Relaxed structures: Fm-3m YN(100) on R-3m SrZrN2(10-14)

2 cells of YN(100) on 1 of SrZrN2(10-14), with [011] along [1-210]; the film is strained by +2.4% and −2.5% in the plane and +0.2% along its normal. The learned potential PET-MAD placed the film on the substrate, for up to three pairs of terminations. DFT then relaxed up to 6 Å on each side of the interface, with the rest of the substrate held and the rest of the film rigid, and the same atoms of each slab alone.

The interface (40 N, 10 Sr, 20 Y and 10 Zr atoms), relaxed in r2SCAN+rVV10:
80
Lattice="3.3697 0 0 0 7.0762 0 0 0 60.48" pbc="T T F"
Sr 1.685 6.736 6.981
N 3.362 1.75 7.203
Zr 1.686 3.191 7.411
N 3.364 4.767 7.42
N 1.683 3.311 9.491
Zr 3.369 4.92 9.613
Sr 0.001 1.275 9.652
N 1.683 6.377 9.776
N 0 4.934 11.907
Sr 1.685 2.919 12.068
Zr 1.685 6.458 12.068
N 0 0.905 12.229
N 1.685 6.538 14.344
Zr 0 0.986 14.506
Sr 0 4.524 14.506
N 1.685 2.51 14.667
N 0 1.067 16.782
Zr 1.685 2.591 16.943
Sr 1.685 6.129 16.943
N 0 4.115 17.104
N 1.685 2.671 19.219
Sr 0 0.657 19.38
Zr 0 4.195 19.38
N 1.685 5.719 19.542
N 0 4.276 21.657
Sr 1.685 2.262 21.818
Zr 1.685 5.8 21.818
N 0 0.248 21.979
N 1.685 5.881 24.094
Zr 0 0.329 24.255
Sr 0 3.867 24.255
N 1.685 1.853 24.417
N 3.369 0.41 26.509
Zr 1.686 1.932 26.675
Sr 1.685 5.467 26.68
N 3.369 3.432 26.843
N 1.688 1.999 29.027
Sr 0.004 0.03 29.084
Zr 3.365 3.55 29.113
N 1.689 5.021 29.197
N 3.368 3.504 31.483
Y 1.687 5.289 31.547
Y 1.686 1.765 31.551
N 3.365 7.075 31.627
N 1.683 1.772 33.987
Y 0.001 3.523 33.997
N 1.683 5.274 33.996
Y 0.001 7.061 33.99
Y 1.685 1.754 36.434
N 0 3.523 36.434
Y 1.685 5.292 36.434
N 0 7.061 36.434
N 1.685 1.754 38.882
Y 0 3.523 38.882
N 1.685 5.292 38.882
Y 0 7.061 38.882
Y 1.685 1.754 41.329
N 0 3.523 41.329
Y 1.685 5.292 41.329
N 0 7.061 41.329
N 1.685 1.754 43.777
Y 0 3.523 43.777
N 1.685 5.292 43.777
Y 0 7.061 43.777
Y 1.685 1.754 46.224
N 0 3.523 46.224
Y 1.685 5.292 46.224
N 0 7.061 46.224
N 1.685 1.754 48.672
Y 0 3.523 48.672
N 1.685 5.292 48.672
Y 0 7.061 48.672
Y 1.689 1.754 51.123
N 3.365 3.522 51.139
Y 1.689 5.292 51.123
N 3.365 7.06 51.139
N 1.68 1.751 53.465
Y 0 3.521 53.503
N 1.68 5.289 53.465
Y 0 7.059 53.503

The strained slab of Fm-3m YN(100) alone (20 N and 20 Y atoms), relaxed in r2SCAN+rVV10:
40
Lattice="3.3697 0 0 0 7.0762 0 0 0 35.84" pbc="T T F"
Y 1.686 1.754 6.969
N 3.365 3.52 7.008
Y 1.687 5.292 6.969
N 3.366 7.058 7.007
N 1.682 1.756 9.332
Y 0.003 3.522 9.349
N 1.683 5.293 9.333
Y 0.003 7.061 9.349
Y 1.686 1.755 11.803
N 0.001 3.524 11.803
Y 1.686 5.293 11.803
N 0.001 7.062 11.803
N 1.686 1.755 14.25
Y 0.001 3.524 14.25
N 1.686 5.293 14.25
Y 0.001 7.062 14.25
Y 1.686 1.755 16.698
N 0.001 3.524 16.698
Y 1.686 5.293 16.698
N 0.001 7.062 16.698
N 1.686 1.755 19.145
Y 0.001 3.524 19.145
N 1.686 5.293 19.145
Y 0.001 7.062 19.145
Y 1.686 1.755 21.593
N 0.001 3.524 21.593
Y 1.686 5.293 21.593
N 0.001 7.062 21.593
N 1.686 1.755 24.04
Y 0.001 3.524 24.04
N 1.686 5.293 24.04
Y 0.001 7.062 24.04
Y 1.689 1.755 26.491
N 3.366 3.523 26.508
Y 1.689 5.293 26.491
N 3.366 7.061 26.508
N 1.681 1.751 28.833
N 1.681 5.29 28.833
Y 0.001 3.522 28.871
Y 0.001 7.06 28.871
